Relaxed structures from a DFT study of an adlayer of SiH3 on Co/Si-terminated CoSi2(110)

They can include metastable forms and reference structures, such as a clean host or a free molecule. Learned potentials proposed many of the starting structures, and made any amorphous part.

A slab (Co30H15Si65), relaxed in rev-vdW-DF2 with the first 54 atoms held:
110
Lattice="11.3475 0 0 -3.7825 10.6985 0 0 0 25" pbc="T T F"
Co 0 0 6
Si 6.935 0.446 6
Si 9.456 1.337 6
Co 5.043 1.783 6
Si 0.63 2.229 6
Si 3.152 3.12 6
Co -1.261 3.566 6
Si 5.674 4.012 6
Si 8.195 4.904 6
Co 3.783 5.349 6
Si -0.63 5.795 6
Si 1.891 6.687 6
Co -2.522 7.132 6
Si 4.413 7.578 6
Si 6.935 8.47 6
Co 2.522 8.915 6
Si -1.891 9.361 6
Si 0.63 10.253 6
Si 1.261 0.446 7.891
Co 8.195 0.892 7.891
Si 3.783 1.337 7.891
Si 6.304 2.229 7.891
Co 1.891 2.675 7.891
Si 8.826 3.12 7.891
Si 0 4.012 7.891
Co 6.935 4.458 7.891
Si 2.522 4.904 7.891
Si 5.043 5.795 7.891
Co 0.63 6.241 7.891
Si 7.565 6.687 7.891
Si -1.261 7.578 7.891
Co 5.674 8.024 7.891
Si 1.261 8.47 7.891
Si 3.782 9.361 7.891
Co -0.63 9.807 7.891
Si 6.304 10.253 7.891
Co 0 0 9.783
Si 6.935 0.446 9.783
Si 9.456 1.337 9.783
Co 5.043 1.783 9.783
Si 0.63 2.229 9.783
Si 3.152 3.12 9.783
Co -1.261 3.566 9.783
Si 5.674 4.012 9.783
Si 8.195 4.904 9.783
Co 3.783 5.349 9.783
Si -0.63 5.795 9.783
Si 1.891 6.687 9.783
Co -2.522 7.132 9.783
Si 4.413 7.578 9.783
Si 6.935 8.47 9.783
Co 2.522 8.915 9.783
Si -1.891 9.361 9.783
Si 0.63 10.253 9.783
Co 6.942 4.459 11.601
Si 6.303 10.254 11.643
Si 1.27 0.453 11.651
Co 8.192 0.91 11.67
Si 3.819 1.321 11.689
Si 6.268 2.243 11.705
Co 1.897 2.688 11.666
Si 8.862 3.13 11.726
Si -0.038 4.008 11.711
Si 2.569 4.895 11.696
Si 5.025 5.773 11.706
Co 0.643 6.243 11.661
Si 7.599 6.699 11.725
Si -1.297 7.564 11.71
Co 5.682 8.014 11.669
Si 1.311 8.454 11.697
Si 3.761 9.361 11.685
Co -0.613 9.791 11.666
Co 0.02 0.009 13.499
Si 6.925 0.461 13.489
Si 0.615 2.231 13.51
Si 3.119 3.091 13.528
Si 8.092 4.87 13.53
Si -0.586 5.812 13.514
Si 1.86 6.649 13.538
Si 4.412 7.598 13.493
Si -1.907 9.348 13.502
Si 0.593 10.223 13.53
Si 9.444 1.266 13.554
Si 5.736 4.054 13.555
Si 6.879 8.526 13.554
Co 5.05 1.833 13.679
Co -1.28 3.648 13.716
Co 3.799 5.395 13.681
Co -2.489 7.065 13.717
Co 2.537 8.959 13.684
H 5.103 2.123 15.244
H -1.196 3.879 15.299
H 3.856 5.673 15.252
H -2.281 6.942 15.3
H 2.595 9.246 15.252
Si 4.128 0.75 15.499
Si 9.241 2.473 15.543
Si 2.874 4.311 15.5
Si 7.474 7.457 15.544
Si 1.606 7.884 15.502
H 2.817 1.159 16.076
H 7.916 2.821 16.137
H 1.557 4.719 16.068
H 6.664 6.352 16.138
H 0.292 8.296 16.074
H 4.981 0.143 16.57
H 10.127 1.879 16.591
H 3.717 3.703 16.579
H 2.444 7.267 16.58
H 7.785 8.476 16.594

A slab (Co30H15Si65), relaxed in rev-vdW-DF2 with the first 54 atoms held:
110
Lattice="11.3475 0 0 -3.7825 10.6985 0 0 0 25" pbc="T T F"
Co 0 0 6
Si 6.935 0.446 6
Si 9.456 1.337 6
Co 5.043 1.783 6
Si 0.63 2.229 6
Si 3.152 3.12 6
Co -1.261 3.566 6
Si 5.674 4.012 6
Si 8.195 4.904 6
Co 3.783 5.349 6
Si -0.63 5.795 6
Si 1.891 6.687 6
Co -2.522 7.132 6
Si 4.413 7.578 6
Si 6.935 8.47 6
Co 2.522 8.915 6
Si -1.891 9.361 6
Si 0.63 10.253 6
Si 1.261 0.446 7.891
Co 8.195 0.892 7.891
Si 3.783 1.337 7.891
Si 6.304 2.229 7.891
Co 1.891 2.675 7.891
Si 8.826 3.12 7.891
Si 0 4.012 7.891
Co 6.935 4.458 7.891
Si 2.522 4.904 7.891
Si 5.043 5.795 7.891
Co 0.63 6.241 7.891
Si 7.565 6.687 7.891
Si -1.261 7.578 7.891
Co 5.674 8.024 7.891
Si 1.261 8.47 7.891
Si 3.782 9.361 7.891
Co -0.63 9.807 7.891
Si 6.304 10.253 7.891
Co 0 0 9.783
Si 6.935 0.446 9.783
Si 9.456 1.337 9.783
Co 5.043 1.783 9.783
Si 0.63 2.229 9.783
Si 3.152 3.12 9.783
Co -1.261 3.566 9.783
Si 5.674 4.012 9.783
Si 8.195 4.904 9.783
Co 3.783 5.349 9.783
Si -0.63 5.795 9.783
Si 1.891 6.687 9.783
Co -2.522 7.132 9.783
Si 4.413 7.578 9.783
Si 6.935 8.47 9.783
Co 2.522 8.915 9.783
Si -1.891 9.361 9.783
Si 0.63 10.253 9.783
Co 6.93 4.466 11.618
Co 0.631 6.223 11.647
Si 1.277 8.459 11.647
Si 3.787 9.368 11.65
Si 1.22 0.456 11.692
Co 8.2 0.908 11.659
Si 3.823 1.331 11.713
Si 6.271 2.236 11.722
Co 1.892 2.677 11.673
Si 8.849 3.139 11.714
Si -0.032 3.986 11.687
Si 2.564 4.908 11.721
Si 5.005 5.789 11.725
Si 7.615 6.68 11.697
Si -1.274 7.56 11.696
Co 5.702 8.018 11.662
Co -0.634 9.817 11.665
Si 6.341 10.238 11.698
Si 6.926 0.438 13.52
Si 9.389 1.307 13.543
Si 0.611 2.252 13.509
Si 8.119 4.943 13.53
Si -0.535 5.779 13.546
Si 1.869 6.75 13.487
Si 4.431 7.617 13.519
Co 2.546 8.921 13.51
Si -1.925 9.4 13.458
Si 0.625 10.181 13.549
Si 3.096 3.104 13.554
Si 5.729 4.078 13.56
Si 6.896 8.393 13.566
Co -0.012 0.043 13.692
Co 5.039 1.862 13.681
Co -1.282 3.623 13.678
Co 3.775 5.417 13.724
Co -2.51 7.169 13.683
H -1.224 3.907 15.244
H 0.055 0.314 15.266
H 5.1 2.112 15.261
H 3.822 5.67 15.309
H 8.625 7.318 15.255
Si 4.226 0.691 15.527
Si 9.122 2.558 15.5
Si 2.805 4.337 15.524
Si -1.079 6.965 15.49
Si 6.646 9.643 15.52
H -0.373 8.16 16.035
H 2.905 1.042 16.129
H 7.815 3 16.068
H 1.494 4.792 16.073
H 5.334 10.058 16.091
H 5.12 0.103 16.57
H 9.96 1.952 16.585
H 3.604 3.692 16.615
H -1.277 5.967 16.59
H 7.489 9.02 16.59

A slab (Co30H15Si65), relaxed in rev-vdW-DF2 with the first 54 atoms held:
110
Lattice="11.3475 0 0 -3.7825 10.6985 0 0 0 25" pbc="T T F"
Co 0 0 6
Si 6.935 0.446 6
Si 9.456 1.337 6
Co 5.043 1.783 6
Si 0.63 2.229 6
Si 3.152 3.12 6
Co -1.261 3.566 6
Si 5.674 4.012 6
Si 8.195 4.904 6
Co 3.783 5.349 6
Si -0.63 5.795 6
Si 1.891 6.687 6
Co -2.522 7.132 6
Si 4.413 7.578 6
Si 6.935 8.47 6
Co 2.522 8.915 6
Si -1.891 9.361 6
Si 0.63 10.253 6
Si 1.261 0.446 7.891
Co 8.195 0.892 7.891
Si 3.783 1.337 7.891
Si 6.304 2.229 7.891
Co 1.891 2.675 7.891
Si 8.826 3.12 7.891
Si 0 4.012 7.891
Co 6.935 4.458 7.891
Si 2.522 4.904 7.891
Si 5.043 5.795 7.891
Co 0.63 6.241 7.891
Si 7.565 6.687 7.891
Si -1.261 7.578 7.891
Co 5.674 8.024 7.891
Si 1.261 8.47 7.891
Si 3.782 9.361 7.891
Co -0.63 9.807 7.891
Si 6.304 10.253 7.891
Co 0 0 9.783
Si 6.935 0.446 9.783
Si 9.456 1.337 9.783
Co 5.043 1.783 9.783
Si 0.63 2.229 9.783
Si 3.152 3.12 9.783
Co -1.261 3.566 9.783
Si 5.674 4.012 9.783
Si 8.195 4.904 9.783
Co 3.783 5.349 9.783
Si -0.63 5.795 9.783
Si 1.891 6.687 9.783
Co -2.522 7.132 9.783
Si 4.413 7.578 9.783
Si 6.935 8.47 9.783
Co 2.522 8.915 9.783
Si -1.891 9.361 9.783
Si 0.63 10.253 9.783
Co 6.934 4.442 11.606
Si 1.228 0.439 11.71
Co 8.209 0.901 11.664
Si 3.824 1.334 11.702
Si 6.277 2.227 11.707
Co 1.891 2.677 11.671
Si 8.863 3.136 11.735
Si -0.038 4.013 11.707
Si 2.574 4.886 11.7
Si 5.026 5.784 11.696
Co 0.659 6.236 11.66
Si 7.581 6.66 11.655
Si -1.26 7.581 11.653
Co 5.677 8.03 11.666
Si 1.305 8.459 11.693
Si 3.757 9.369 11.688
Co -0.62 9.817 11.669
Si 6.346 10.24 11.711
Si 6.938 0.473 13.506
Si 0.619 2.26 13.507
Si 3.123 3.094 13.532
Si 5.74 4.062 13.539
Si 8.103 4.945 13.546
Si -0.616 5.824 13.504
Si 1.865 6.659 13.531
Co -2.501 7.115 13.513
Si 4.412 7.597 13.491
Si -1.906 9.333 13.513
Si 0.591 10.226 13.533
Si 9.396 1.31 13.563
Si 6.925 8.376 13.559
Co -0.008 0.058 13.684
Co 5.061 1.842 13.686
Co -1.271 3.633 13.719
Co 3.803 5.394 13.678
Co 2.533 8.969 13.68
H 3.863 5.675 15.249
H 2.594 9.259 15.245
H 0.068 0.306 15.263
H 5.103 2.126 15.255
H -1.228 3.897 15.305
Si 4.133 0.752 15.5
Si 9.124 2.552 15.531
Si 2.871 4.317 15.501
Si 1.611 7.888 15.499
Si 6.747 9.59 15.534
H 2.812 1.153 16.064
H 7.812 2.987 16.089
H 1.558 4.733 16.072
H 0.3 8.301 16.074
H 5.426 9.945 16.134
H 4.977 0.149 16.581
H 9.946 1.913 16.608
H 3.71 3.704 16.58
H 2.461 7.279 16.573
H 7.641 9.003 16.578

A slab (Co30H15Si65), relaxed in rev-vdW-DF2 with the first 54 atoms held:
110
Lattice="11.3475 0 0 -3.7825 10.6985 0 0 0 25" pbc="T T F"
Co 0 0 6
Si 6.935 0.446 6
Si 9.456 1.337 6
Co 5.043 1.783 6
Si 0.63 2.229 6
Si 3.152 3.12 6
Co -1.261 3.566 6
Si 5.674 4.012 6
Si 8.195 4.904 6
Co 3.783 5.349 6
Si -0.63 5.795 6
Si 1.891 6.687 6
Co -2.522 7.132 6
Si 4.413 7.578 6
Si 6.935 8.47 6
Co 2.522 8.915 6
Si -1.891 9.361 6
Si 0.63 10.253 6
Si 1.261 0.446 7.891
Co 8.195 0.892 7.891
Si 3.783 1.337 7.891
Si 6.304 2.229 7.891
Co 1.891 2.675 7.891
Si 8.826 3.12 7.891
Si 0 4.012 7.891
Co 6.935 4.458 7.891
Si 2.522 4.904 7.891
Si 5.043 5.795 7.891
Co 0.63 6.241 7.891
Si 7.565 6.687 7.891
Si -1.261 7.578 7.891
Co 5.674 8.024 7.891
Si 1.261 8.47 7.891
Si 3.782 9.361 7.891
Co -0.63 9.807 7.891
Si 6.304 10.253 7.891
Co 0 0 9.783
Si 6.935 0.446 9.783
Si 9.456 1.337 9.783
Co 5.043 1.783 9.783
Si 0.63 2.229 9.783
Si 3.152 3.12 9.783
Co -1.261 3.566 9.783
Si 5.674 4.012 9.783
Si 8.195 4.904 9.783
Co 3.783 5.349 9.783
Si -0.63 5.795 9.783
Si 1.891 6.687 9.783
Co -2.522 7.132 9.783
Si 4.413 7.578 9.783
Si 6.935 8.47 9.783
Co 2.522 8.915 9.783
Si -1.891 9.361 9.783
Si 0.63 10.253 9.783
Si 8.829 3.092 11.643
Si 0.003 4.029 11.642
Co 5.666 8.02 11.602
Co -0.624 9.809 11.612
Si 1.23 0.429 11.734
Co 8.204 0.868 11.662
Si 3.829 1.322 11.702
Si 6.277 2.241 11.697
Co 1.898 2.653 11.656
Co 6.921 4.476 11.713
Si 2.524 4.922 11.69
Si 4.987 5.808 11.699
Co 0.619 6.262 11.656
Si 7.597 6.706 11.727
Si -1.303 7.578 11.715
Si 1.286 8.503 11.698
Si 3.752 9.343 11.716
Si 6.349 10.244 11.727
Si 7.004 0.478 13.544
Si 9.492 1.335 13.514
Si 3.174 3.076 13.461
Co -1.249 3.557 13.484
Si -0.653 5.788 13.515
Si 4.475 7.538 13.53
Si 0.663 2.288 13.561
Si 5.677 4.072 13.554
Si 8.21 4.846 13.557
Si 1.776 6.713 13.554
Si 6.79 8.444 13.556
Si -1.753 9.377 13.551
Si 0.593 10.211 13.554
Co 5.051 1.727 13.681
Co 3.752 5.311 13.678
Co -2.545 7.241 13.715
Co 2.535 8.865 13.68
Co 7.598 10.588 13.723
H 3.975 5.179 15.249
H 2.479 8.581 15.245
H 4.979 1.447 15.257
H -2.465 7.475 15.307
H 7.514 10.372 15.309
Si 0.885 1.065 15.54
Si 5.903 2.835 15.526
Si 2.332 5.528 15.495
Si 3.475 9.929 15.506
Si 8.018 6.061 15.558
H 1.623 4.334 16.039
H 2.206 0.697 16.132
H 7.22 2.451 16.113
H 4.776 9.48 16.083
H 6.699 6.399 16.176
H 0.015 1.675 16.594
H 5.036 3.439 16.588
H 8.918 5.462 16.59
H 2.547 6.521 16.596
H 2.635 10.541 16.585

A slab (Co30H18Si66), relaxed in rev-vdW-DF2 with the first 54 atoms held:
114
Lattice="11.3475 0 0 -3.7825 10.6985 0 0 0 25" pbc="T T F"
Co 0 0 6
Si 6.935 0.446 6
Si 9.456 1.337 6
Co 5.043 1.783 6
Si 0.63 2.229 6
Si 3.152 3.12 6
Co -1.261 3.566 6
Si 5.674 4.012 6
Si 8.195 4.904 6
Co 3.783 5.349 6
Si -0.63 5.795 6
Si 1.891 6.687 6
Co -2.522 7.132 6
Si 4.413 7.578 6
Si 6.935 8.47 6
Co 2.522 8.915 6
Si -1.891 9.361 6
Si 0.63 10.253 6
Si 1.261 0.446 7.891
Co 8.195 0.892 7.891
Si 3.783 1.337 7.891
Si 6.304 2.229 7.891
Co 1.891 2.675 7.891
Si 8.826 3.12 7.891
Si 0 4.012 7.891
Co 6.935 4.458 7.891
Si 2.522 4.904 7.891
Si 5.043 5.795 7.891
Co 0.63 6.241 7.891
Si 7.565 6.687 7.891
Si -1.261 7.578 7.891
Co 5.674 8.024 7.891
Si 1.261 8.47 7.891
Si 3.782 9.361 7.891
Co -0.63 9.807 7.891
Si 6.304 10.253 7.891
Co 0 0 9.783
Si 6.935 0.446 9.783
Si 9.456 1.337 9.783
Co 5.043 1.783 9.783
Si 0.63 2.229 9.783
Si 3.152 3.12 9.783
Co -1.261 3.566 9.783
Si 5.674 4.012 9.783
Si 8.195 4.904 9.783
Co 3.783 5.349 9.783
Si -0.63 5.795 9.783
Si 1.891 6.687 9.783
Co -2.522 7.132 9.783
Si 4.413 7.578 9.783
Si 6.935 8.47 9.783
Co 2.522 8.915 9.783
Si -1.891 9.361 9.783
Si 0.63 10.253 9.783
Si 1.238 0.446 11.688
Co 8.21 0.893 11.662
Si 3.83 1.326 11.697
Si 6.281 2.229 11.688
Co 1.906 2.676 11.662
Si 8.873 3.109 11.697
Si -0.023 4.012 11.688
Co 6.949 4.459 11.662
Si 2.569 4.892 11.697
Si 5.02 5.795 11.687
Co 0.645 6.242 11.662
Si 7.612 6.675 11.697
Si -1.284 7.578 11.688
Co 5.688 8.026 11.662
Si 1.308 8.458 11.697
Si 3.759 9.361 11.687
Co -0.616 9.809 11.662
Si 6.352 10.242 11.697
Si 6.939 0.471 13.494
Si 9.42 1.306 13.535
Si 0.635 2.254 13.494
Si 3.116 3.089 13.535
Si 5.678 4.037 13.494
Si 8.16 4.872 13.535
Si -0.626 5.82 13.494
Si 1.856 6.655 13.535
Si 4.417 7.603 13.494
Si 6.899 8.438 13.535
Si -1.887 9.387 13.494
Si 0.595 10.221 13.535
Co 0.015 0.052 13.681
Co 5.058 1.835 13.681
Co -1.245 3.618 13.681
Co 3.798 5.401 13.681
Co -2.507 7.184 13.681
Co 2.537 8.967 13.682
H 0.072 0.343 15.246
H 5.117 2.124 15.246
H -1.189 3.908 15.247
H 3.855 5.692 15.246
H -2.448 7.474 15.246
H 2.595 9.258 15.246
Si 4.132 0.753 15.498
Si 9.174 2.537 15.497
Si 2.87 4.321 15.497
Si 7.915 6.103 15.498
Si 1.61 7.887 15.498
Si 6.653 9.67 15.497
H 2.816 1.161 16.069
H 7.858 2.945 16.069
H 1.554 4.728 16.07
H 6.599 6.51 16.069
H 0.294 8.294 16.07
H 5.337 10.077 16.069
H 4.977 0.149 16.578
H 10.019 1.934 16.578
H 3.715 3.717 16.578
H 8.76 5.5 16.578
H 2.454 7.285 16.578
H 7.497 9.066 16.578

A slab (Co30H18Si66), relaxed in rev-vdW-DF2 with the first 54 atoms held:
114
Lattice="11.3475 0 0 -3.7825 10.6985 0 0 0 25" pbc="T T F"
Co 0 0 6
Si 6.935 0.446 6
Si 9.456 1.337 6
Co 5.043 1.783 6
Si 0.63 2.229 6
Si 3.152 3.12 6
Co -1.261 3.566 6
Si 5.674 4.012 6
Si 8.195 4.904 6
Co 3.783 5.349 6
Si -0.63 5.795 6
Si 1.891 6.687 6
Co -2.522 7.132 6
Si 4.413 7.578 6
Si 6.935 8.47 6
Co 2.522 8.915 6
Si -1.891 9.361 6
Si 0.63 10.253 6
Si 1.261 0.446 7.891
Co 8.195 0.892 7.891
Si 3.783 1.337 7.891
Si 6.304 2.229 7.891
Co 1.891 2.675 7.891
Si 8.826 3.12 7.891
Si 0 4.012 7.891
Co 6.935 4.458 7.891
Si 2.522 4.904 7.891
Si 5.043 5.795 7.891
Co 0.63 6.241 7.891
Si 7.565 6.687 7.891
Si -1.261 7.578 7.891
Co 5.674 8.024 7.891
Si 1.261 8.47 7.891
Si 3.782 9.361 7.891
Co -0.63 9.807 7.891
Si 6.304 10.253 7.891
Co 0 0 9.783
Si 6.935 0.446 9.783
Si 9.456 1.337 9.783
Co 5.043 1.783 9.783
Si 0.63 2.229 9.783
Si 3.152 3.12 9.783
Co -1.261 3.566 9.783
Si 5.674 4.012 9.783
Si 8.195 4.904 9.783
Co 3.783 5.349 9.783
Si -0.63 5.795 9.783
Si 1.891 6.687 9.783
Co -2.522 7.132 9.783
Si 4.413 7.578 9.783
Si 6.935 8.47 9.783
Co 2.522 8.915 9.783
Si -1.891 9.361 9.783
Si 0.63 10.253 9.783
Co 6.932 4.456 11.621
Si 1.237 0.454 11.685
Co 8.2 0.898 11.668
Si 3.825 1.317 11.713
Si 6.269 2.231 11.714
Co 1.896 2.679 11.668
Si 8.853 3.128 11.716
Si -0.029 3.995 11.687
Si 2.564 4.912 11.707
Si 5.017 5.788 11.702
Co 0.631 6.232 11.657
Si 7.608 6.679 11.695
Si -1.278 7.559 11.701
Co 5.701 8.031 11.665
Si 1.295 8.466 11.66
Si 3.778 9.367 11.653
Co -0.619 9.805 11.666
Si 6.348 10.243 11.714
Si 6.907 0.433 13.511
Si 0.613 2.263 13.496
Si 3.11 3.122 13.538
Si 5.716 4.06 13.55
Si 8.128 4.937 13.518
Si 1.881 6.759 13.483
Si 4.423 7.611 13.502
Si -1.915 9.392 13.459
Si 9.394 1.303 13.553
Si -0.532 5.779 13.559
Si 6.889 8.395 13.584
Co 2.569 8.918 13.589
Si 0.624 10.152 13.585
Co 0.013 0.056 13.678
Co 5.038 1.839 13.686
Co -1.279 3.622 13.675
Co 3.784 5.429 13.691
Co -2.523 7.161 13.672
H 0.119 0.35 15.242
H -1.217 3.913 15.232
H 3.834 5.737 15.25
H 8.583 7.284 15.237
H 5.066 2.095 15.259
Si 4.021 0.761 15.479
Si 9.131 2.554 15.505
Si 2.818 4.379 15.495
Si -1.121 6.949 15.498
Si 6.744 9.664 15.536
H 2.655 1.178 15.909
Si 2.891 8.829 15.886
H 1.501 4.818 16.042
H -0.443 8.154 16.049
H 7.822 2.996 16.068
H 5.47 10.107 16.159
H 3.988 7.894 16.337
H 9.981 1.974 16.593
H 3.633 3.766 16.592
H -1.336 5.946 16.59
H 1.68 8.329 16.622
H 7.631 9.039 16.569
H 3.244 10.13 16.551
H 4.749 0.218 16.662

A slab (Co30H18Si66), relaxed in rev-vdW-DF2 with the first 54 atoms held:
114
Lattice="11.3475 0 0 -3.7825 10.6985 0 0 0 25" pbc="T T F"
Co 0 0 6
Si 6.935 0.446 6
Si 9.456 1.337 6
Co 5.043 1.783 6
Si 0.63 2.229 6
Si 3.152 3.12 6
Co -1.261 3.566 6
Si 5.674 4.012 6
Si 8.195 4.904 6
Co 3.783 5.349 6
Si -0.63 5.795 6
Si 1.891 6.687 6
Co -2.522 7.132 6
Si 4.413 7.578 6
Si 6.935 8.47 6
Co 2.522 8.915 6
Si -1.891 9.361 6
Si 0.63 10.253 6
Si 1.261 0.446 7.891
Co 8.195 0.892 7.891
Si 3.783 1.337 7.891
Si 6.304 2.229 7.891
Co 1.891 2.675 7.891
Si 8.826 3.12 7.891
Si 0 4.012 7.891
Co 6.935 4.458 7.891
Si 2.522 4.904 7.891
Si 5.043 5.795 7.891
Co 0.63 6.241 7.891
Si 7.565 6.687 7.891
Si -1.261 7.578 7.891
Co 5.674 8.024 7.891
Si 1.261 8.47 7.891
Si 3.782 9.361 7.891
Co -0.63 9.807 7.891
Si 6.304 10.253 7.891
Co 0 0 9.783
Si 6.935 0.446 9.783
Si 9.456 1.337 9.783
Co 5.043 1.783 9.783
Si 0.63 2.229 9.783
Si 3.152 3.12 9.783
Co -1.261 3.566 9.783
Si 5.674 4.012 9.783
Si 8.195 4.904 9.783
Co 3.783 5.349 9.783
Si -0.63 5.795 9.783
Si 1.891 6.687 9.783
Co -2.522 7.132 9.783
Si 4.413 7.578 9.783
Si 6.935 8.47 9.783
Co 2.522 8.915 9.783
Si -1.891 9.361 9.783
Si 0.63 10.253 9.783
Si 1.218 0.461 11.695
Co 8.182 0.889 11.663
Si 3.801 1.345 11.69
Si 6.254 2.239 11.699
Co 1.871 2.667 11.662
Si 8.852 3.118 11.693
Si -0.048 4.02 11.698
Co 6.925 4.451 11.671
Si 2.525 4.896 11.653
Si 5.023 5.798 11.653
Co 0.603 6.237 11.66
Si 7.591 6.672 11.682
Si -1.305 7.592 11.697
Co 5.667 8.033 11.719
Si 1.281 8.463 11.687
Si 3.731 9.381 11.699
Co -0.646 9.806 11.659
Si 6.327 10.274 11.685
Si 7.029 8.49 13.427
Si 6.97 0.476 13.545
Si 9.455 1.317 13.496
Si 0.679 2.276 13.539
Si 3.156 3.137 13.512
Si 5.684 4.048 13.547
Si 8.192 4.878 13.5
Si -0.597 5.819 13.531
Si 1.888 6.633 13.5
Si 4.35 7.547 13.478
Si -1.837 9.406 13.543
Si 0.634 10.23 13.482
Co 3.787 5.329 13.566
Co 5.024 1.722 13.666
Co 10.076 3.517 13.689
Co 8.817 7.083 13.682
Co 2.492 8.847 13.686
Co 7.565 10.668 13.68
H 5.07 7.654 15.005
H 4.919 1.436 15.23
H 8.762 6.794 15.248
H 2.446 8.538 15.247
H 7.501 10.379 15.249
H 10.019 3.224 15.254
Si 0.921 1.046 15.505
Si 5.905 2.8 15.499
Si -0.351 4.601 15.505
Si 4.582 6.073 15.495
Si -1.608 8.168 15.502
Si 3.379 9.944 15.51
H 2.234 0.633 16.08
H 7.198 2.396 16.125
H 0.962 4.2 16.084
H 5.935 5.894 16.116
H -0.295 7.761 16.079
H 4.678 9.535 16.121
H 5.019 3.419 16.544
H 0.073 1.649 16.584
H -1.206 5.207 16.576
H 3.678 6.599 16.58
H -2.46 8.771 16.578
H 2.507 10.544 16.568

A slab (Co30H18Si66), relaxed in rev-vdW-DF2 with the first 54 atoms held:
114
Lattice="11.3475 0 0 -3.7825 10.6985 0 0 0 25" pbc="T T F"
Co 0 0 6
Si 6.935 0.446 6
Si 9.456 1.337 6
Co 5.043 1.783 6
Si 0.63 2.229 6
Si 3.152 3.12 6
Co -1.261 3.566 6
Si 5.674 4.012 6
Si 8.195 4.904 6
Co 3.783 5.349 6
Si -0.63 5.795 6
Si 1.891 6.687 6
Co -2.522 7.132 6
Si 4.413 7.578 6
Si 6.935 8.47 6
Co 2.522 8.915 6
Si -1.891 9.361 6
Si 0.63 10.253 6
Si 1.261 0.446 7.891
Co 8.195 0.892 7.891
Si 3.783 1.337 7.891
Si 6.304 2.229 7.891
Co 1.891 2.675 7.891
Si 8.826 3.12 7.891
Si 0 4.012 7.891
Co 6.935 4.458 7.891
Si 2.522 4.904 7.891
Si 5.043 5.795 7.891
Co 0.63 6.241 7.891
Si 7.565 6.687 7.891
Si -1.261 7.578 7.891
Co 5.674 8.024 7.891
Si 1.261 8.47 7.891
Si 3.782 9.361 7.891
Co -0.63 9.807 7.891
Si 6.304 10.253 7.891
Co 0 0 9.783
Si 6.935 0.446 9.783
Si 9.456 1.337 9.783
Co 5.043 1.783 9.783
Si 0.63 2.229 9.783
Si 3.152 3.12 9.783
Co -1.261 3.566 9.783
Si 5.674 4.012 9.783
Si 8.195 4.904 9.783
Co 3.783 5.349 9.783
Si -0.63 5.795 9.783
Si 1.891 6.687 9.783
Co -2.522 7.132 9.783
Si 4.413 7.578 9.783
Si 6.935 8.47 9.783
Co 2.522 8.915 9.783
Si -1.891 9.361 9.783
Si 0.63 10.253 9.783
Co 8.199 0.882 11.597
Co 6.944 4.462 11.641
Co 5.686 8.037 11.647
Si 1.234 0.446 11.692
Si 3.826 1.329 11.703
Si 6.288 2.215 11.687
Co 1.905 2.691 11.747
Si 8.85 3.105 11.667
Si -0.032 3.994 11.707
Si 2.585 4.906 11.71
Si 5.035 5.807 11.663
Co 0.642 6.236 11.674
Si 7.602 6.675 11.695
Si -1.293 7.573 11.695
Si 1.306 8.452 11.706
Si 3.752 9.369 11.693
Co -0.629 9.799 11.669
Si 6.339 10.263 11.705
Si 7.008 0.484 13.535
Si 9.379 1.345 13.498
Si 5.698 4.016 13.472
Si 8.121 4.84 13.545
Si -0.666 5.806 13.471
Si 4.422 7.64 13.481
Si 6.876 8.438 13.539
Si -1.914 9.375 13.49
Si 0.6 10.223 13.526
Si 0.685 2.224 13.616
Si 3.157 3.134 13.595
Co 10.015 3.583 13.642
Si 1.862 6.631 13.561
Co 11.329 0.045 13.677
Co 5.081 1.817 13.666
Co 3.86 5.441 13.656
Co -2.535 7.168 13.69
Co 2.54 8.97 13.677
H 0.068 0.313 15.232
H 5.204 2.062 15.228
H 9.572 3.636 15.155
H 4.104 5.859 15.163
H 2.604 9.282 15.23
H -2.475 7.428 15.268
Si 4.15 0.747 15.494
Si 7.874 6.074 15.505
Si 1.645 7.888 15.507
Si 6.59 9.685 15.491
Si -0.179 3.24 15.576
Si 3.339 4.388 15.598
H 2.856 1.205 16.082
H 6.559 6.495 16.066
H 0.324 8.276 16.081
H 5.284 10.131 16.057
H 4.412 3.766 16.437
H 0.29 4.415 16.357
H -0.495 2.131 16.534
H 2.257 4.85 16.502
H 4.987 0.129 16.572
H 8.695 5.436 16.583
H 2.516 7.336 16.593
H 7.422 9.08 16.583
